Relaxed structures: P21/m HfSe3(001) on P-4m2 InGaP2(001) [zincblende (100)]

3 cells of HfSe3(001) on 4 of InGaP2(001), with [100] along [110]; the film is strained by +4.8% and +0.9% in the plane and −0.8% along its normal. The learned potential PET-MAD placed the film on the substrate, for up to three pairs of terminations. DFT then relaxed up to 6 Å on each side of the interface, with the rest of the substrate held and the rest of the film rigid, and the same atoms of each slab alone.

The interface (16 Ga, 18 Hf, 16 In, 32 P and 54 Se atoms), relaxed in r2SCAN+rVV10:
136
Lattice="3.9847 3.9847 0 -7.9693 7.9693 0 0 0 61.44" pbc="T T F"
In -0.005 0.008 6.51
In -3.99 3.993 6.51
P -0.003 2.363 6.847
P -0.003 5.621 6.847
P -3.988 6.348 6.847
P -3.988 9.605 6.847
Ga 1.988 1.993 8.239
Ga -1.997 5.978 8.239
Ga 1.987 5.978 8.238
Ga -1.998 9.963 8.238
P -2.006 3.985 9.57
P 2.007 3.985 9.571
P -5.991 7.969 9.57
P -1.978 7.97 9.571
In 0 0 11.117
In -3.985 3.985 11.117
In 0 3.985 11.117
In -3.985 7.969 11.117
P 0 1.992 12.665
P -3.985 5.977 12.665
P 0 5.977 12.665
P -3.985 9.962 12.665
Ga -1.992 1.992 13.972
Ga 1.992 1.992 13.972
Ga -5.977 5.977 13.972
Ga -1.992 5.977 13.972
P -1.992 3.985 15.278
P 1.992 3.985 15.278
P -5.977 7.969 15.278
P -1.992 7.969 15.278
In 0 0 16.826
In -3.985 3.985 16.826
In 0 3.985 16.826
In -3.985 7.969 16.826
P 0 1.992 18.375
P -3.985 5.977 18.375
P 0 5.977 18.375
P -3.985 9.962 18.375
Ga -1.992 1.992 19.681
Ga 1.992 1.992 19.681
Ga -5.977 5.977 19.681
Ga -1.992 5.977 19.681
P -1.992 3.985 20.988
P 1.992 3.985 20.988
P -5.977 7.969 20.988
P -1.992 7.969 20.988
In 0 0 22.536
In -3.985 3.985 22.536
In 0 3.985 22.536
In -3.985 7.969 22.536
P -3.991 5.997 24.05
P 0.016 2.002 24.096
P 0.02 5.961 24.05
P -3.994 9.954 24.096
Ga -1.982 5.977 25.337
Ga -1.99 1.99 25.407
Ga -5.967 5.997 25.401
Ga 1.994 1.994 25.471
P -2.333 4.017 26.674
P -1.636 7.957 26.665
P 2.231 4.017 26.792
P -6.21 7.944 26.799
In -0.07 4.164 27.708
In -3.894 7.792 27.676
Se -5.964 9.891 30.108
Se 1.088 6.266 30.192
Se -3.522 7.008 30.245
Se -1.604 8.943 30.234
Se -4.277 11.538 30.22
Se -0.818 4.323 30.301
Hf -1.147 6.707 31.689
Hf 1.506 4.062 31.769
Hf -3.814 9.339 31.761
Se -0.493 2.028 32.717
Se -3.165 4.691 32.71
Se -5.829 7.362 32.714
Se 0.148 5.378 33.695
Se -2.489 7.995 33.694
Se -5.148 10.672 33.716
Hf -1.833 3.365 34.645
Hf -4.49 6.021 34.645
Hf -7.146 8.678 34.645
Se 0.303 2.913 36.24
Se -2.353 5.569 36.24
Se -5.01 8.226 36.24
Se 2.685 5.169 36.274
Se 0.028 7.825 36.274
Se -2.628 10.482 36.274
Se -1.552 3.575 39.525
Se 0.039 5.315 39.486
Se -4.208 6.232 39.525
Se -2.618 7.971 39.486
Se -6.864 8.888 39.525
Se -5.274 10.627 39.486
Hf 0.585 3.127 41.12
Hf -2.071 5.783 41.12
Hf -4.728 8.44 41.12
Se 2.572 5.115 42.041
Se -0.085 7.771 42.041
Se -2.741 10.428 42.041
Se -0.744 4.454 43.061
Se -3.4 7.11 43.061
Se -6.057 9.766 43.061
Hf 1.239 6.437 43.986
Hf -1.417 9.094 43.986
Hf -4.074 11.75 43.986
Se -0.609 2.001 45.581
Se 1.772 4.257 45.614
Se -3.265 4.657 45.581
Se -0.884 6.913 45.614
Se -5.922 7.314 45.581
Se -3.541 9.57 45.614
Se -0.873 4.402 48.827
Se -3.53 7.059 48.827
Se -6.186 9.715 48.827
Se -2.464 2.663 48.866
Se -5.12 5.319 48.866
Se -7.777 7.976 48.866
Hf -0.327 2.215 50.461
Hf -2.984 4.871 50.461
Hf -5.64 7.527 50.461
Se 1.662 4.207 51.388
Se -0.994 6.863 51.388
Se -3.651 9.52 51.388
Se -1.654 3.546 52.402
Se -4.31 6.203 52.402
Se -6.966 8.859 52.402
Hf 0.324 5.528 53.337
Hf -2.332 8.185 53.337
Hf -4.989 10.841 53.337
Se 2.485 5.043 54.931
Se -0.171 7.699 54.931
Se -2.828 10.356 54.931
Se 0.832 3.367 54.953
Se -1.825 6.023 54.953
Se -4.481 8.68 54.953

The strained slab of P21/m HfSe3(001) alone (18 Hf and 54 Se atoms), relaxed in r2SCAN+rVV10:
72
Lattice="3.9847 3.9847 0 -7.9693 7.9693 0 0 0 38.4" pbc="T T F"
Se -0.666 4.544 6.824
Se 1.004 6.211 6.827
Se -3.322 7.2 6.824
Se -1.653 8.867 6.827
Se -5.979 9.856 6.825
Se -4.31 11.523 6.827
Hf 1.496 4.048 8.429
Hf -1.16 6.705 8.429
Hf -3.816 9.361 8.429
Se -0.498 2.054 9.347
Se -3.154 4.71 9.347
Se -5.811 7.367 9.347
Se 0.168 5.376 10.376
Se -2.489 8.032 10.376
Se -5.145 10.689 10.376
Hf -1.829 3.378 11.292
Hf -4.485 6.035 11.292
Hf -7.141 8.691 11.292
Se 0.308 2.927 12.887
Se 2.689 5.183 12.92
Se -2.348 5.583 12.887
Se 0.033 7.839 12.92
Se -5.005 8.239 12.887
Se -2.624 10.496 12.92
Se 0.043 5.328 16.133
Se -2.613 7.985 16.133
Se -5.269 10.641 16.133
Se -1.547 3.589 16.171
Se -4.203 6.245 16.171
Se -6.86 8.902 16.171
Hf 0.59 3.14 17.767
Hf -2.067 5.797 17.767
Hf -4.723 8.453 17.767
Se 2.576 5.128 18.688
Se -0.08 7.785 18.688
Se -2.737 10.441 18.688
Se -0.739 4.467 19.708
Se -3.396 7.124 19.708
Se -6.052 9.78 19.708
Hf 1.244 6.451 20.632
Hf -1.413 9.107 20.632
Hf -4.069 11.764 20.632
Se -0.604 2.014 22.227
Se -3.261 4.671 22.227
Se -5.917 7.327 22.227
Se 1.777 4.271 22.261
Se -0.879 6.927 22.261
Se -3.536 9.583 22.261
Se -2.459 2.677 25.512
Se -0.869 4.416 25.474
Se -5.116 5.333 25.512
Se -3.525 7.072 25.474
Se -7.772 7.99 25.512
Se -6.182 9.729 25.474
Hf -0.323 2.228 27.108
Hf -2.979 4.885 27.108
Hf -5.635 7.541 27.108
Se 1.667 4.22 28.034
Se -0.99 6.877 28.034
Se -3.646 9.533 28.034
Se -1.649 3.56 29.049
Se -4.306 6.216 29.049
Se -6.962 8.873 29.049
Hf 0.329 5.542 29.983
Hf -2.328 8.198 29.983
Hf -4.984 10.855 29.983
Se 0.836 3.38 31.599
Se 2.49 5.057 31.578
Se -1.82 6.037 31.599
Se -0.167 7.713 31.578
Se -4.477 8.693 31.599
Se -2.823 10.37 31.578

The interface (16 Ga, 18 Hf, 16 In, 32 P and 54 Se atoms), relaxed in r2SCAN+rVV10:
136
Lattice="3.9847 3.9847 0 -7.9693 7.9693 0 0 0 61.44" pbc="T T F"
Ga 1.993 1.992 6.512
Ga -1.991 5.976 6.512
P -1.991 3.791 6.598
P 1.992 4.178 6.598
P -5.975 7.776 6.598
P -1.993 8.162 6.598
In -0.001 3.982 8.239
In 3.984 3.983 8.237
In -3.985 7.967 8.239
In -0.001 7.968 8.237
P -0.002 1.989 9.797
P -3.987 5.973 9.797
P 0.003 5.975 9.797
P -3.982 9.96 9.797
Ga -1.992 1.992 11.094
Ga 1.992 1.992 11.094
Ga -5.977 5.977 11.094
Ga -1.992 5.977 11.094
P -1.992 3.985 12.401
P 1.992 3.985 12.401
P -5.977 7.969 12.401
P -1.992 7.969 12.401
In 0 0 13.949
In -3.985 3.985 13.949
In 0 3.985 13.949
In -3.985 7.969 13.949
P 0 1.992 15.497
P -3.985 5.977 15.497
P 0 5.977 15.497
P -3.985 9.962 15.497
Ga -1.992 1.992 16.804
Ga 1.992 1.992 16.804
Ga -5.977 5.977 16.804
Ga -1.992 5.977 16.804
P -1.992 3.985 18.11
P 1.992 3.985 18.11
P -5.977 7.969 18.11
P -1.992 7.969 18.11
In 0 0 19.658
In -3.985 3.985 19.658
In 0 3.985 19.658
In -3.985 7.969 19.658
P 0 1.992 21.206
P -3.985 5.977 21.206
P 0 5.977 21.206
P -3.985 9.962 21.206
Ga -1.992 1.992 22.513
Ga 1.992 1.992 22.513
Ga -5.977 5.977 22.513
Ga -1.992 5.977 22.513
P -1.977 3.985 23.805
P 1.999 3.98 23.829
P -5.992 7.976 23.823
P -1.991 7.968 23.796
In -3.978 3.984 25.338
In -0.003 0.017 25.413
In 0 3.976 25.386
In -3.978 7.966 25.35
P -3.753 5.975 26.969
P -0.238 5.995 26.971
P -4.145 9.936 27.009
P 0.159 2.008 27.066
Ga -5.939 5.945 27.164
Ga 1.946 6.017 27.26
Se 1.413 6.236 30.35
Se -1.306 8.898 30.316
Se -0.285 4.598 30.39
Se -2.966 7.226 30.411
Se -5.601 9.896 30.383
Se -3.928 11.558 30.369
Hf 1.89 4.078 31.982
Hf -0.778 6.759 31.971
Hf -3.445 9.408 31.977
Se -0.114 2.096 32.887
Se -2.774 4.752 32.879
Se -5.432 7.407 32.887
Se 0.551 5.425 33.915
Se -2.103 8.076 33.918
Se -4.763 10.73 33.934
Hf -1.446 3.421 34.832
Hf -4.103 6.078 34.832
Hf -6.759 8.734 34.832
Se 0.69 2.969 36.427
Se -1.966 5.626 36.427
Se -4.623 8.282 36.427
Se -0.913 1.241 36.46
Se -3.57 3.897 36.46
Se -6.226 6.554 36.46
Se -1.165 3.632 39.712
Se 0.426 5.371 39.673
Se -3.821 6.288 39.712
Se -2.231 8.027 39.673
Se -6.478 8.944 39.712
Se -4.887 10.684 39.673
Hf 0.972 3.183 41.307
Hf -1.685 5.84 41.307
Hf -4.341 8.496 41.307
Se -1.026 1.187 42.228
Se -3.683 3.843 42.228
Se -6.339 6.499 42.228
Se -0.357 4.51 43.248
Se -3.014 7.166 43.248
Se -5.67 9.823 43.248
Hf -2.359 2.509 44.172
Hf -5.015 5.165 44.172
Hf -7.672 7.822 44.172
Se -0.222 2.057 45.768
Se 2.159 4.313 45.801
Se -2.878 4.714 45.768
Se -0.497 6.97 45.801
Se -5.535 7.37 45.768
Se -3.154 9.626 45.801
Se -0.487 4.459 49.014
Se -3.143 7.115 49.014
Se -5.8 9.772 49.014
Se -2.077 2.719 49.052
Se -4.734 5.376 49.052
Se -7.39 8.032 49.052
Hf 0.06 2.271 50.648
Hf -2.597 4.927 50.648
Hf -5.253 7.584 50.648
Se 2.049 4.263 51.574
Se -0.607 6.92 51.574
Se -3.264 9.576 51.574
Se -1.267 3.603 52.589
Se -3.923 6.259 52.589
Se -6.58 8.916 52.589
Hf 0.711 5.585 53.523
Hf -1.946 8.241 53.523
Hf -4.602 10.898 53.523
Se -1.113 1.115 55.118
Se 1.218 3.423 55.139
Se -3.769 3.771 55.118
Se -1.438 6.08 55.139
Se -6.426 6.428 55.118
Se -4.095 8.736 55.139
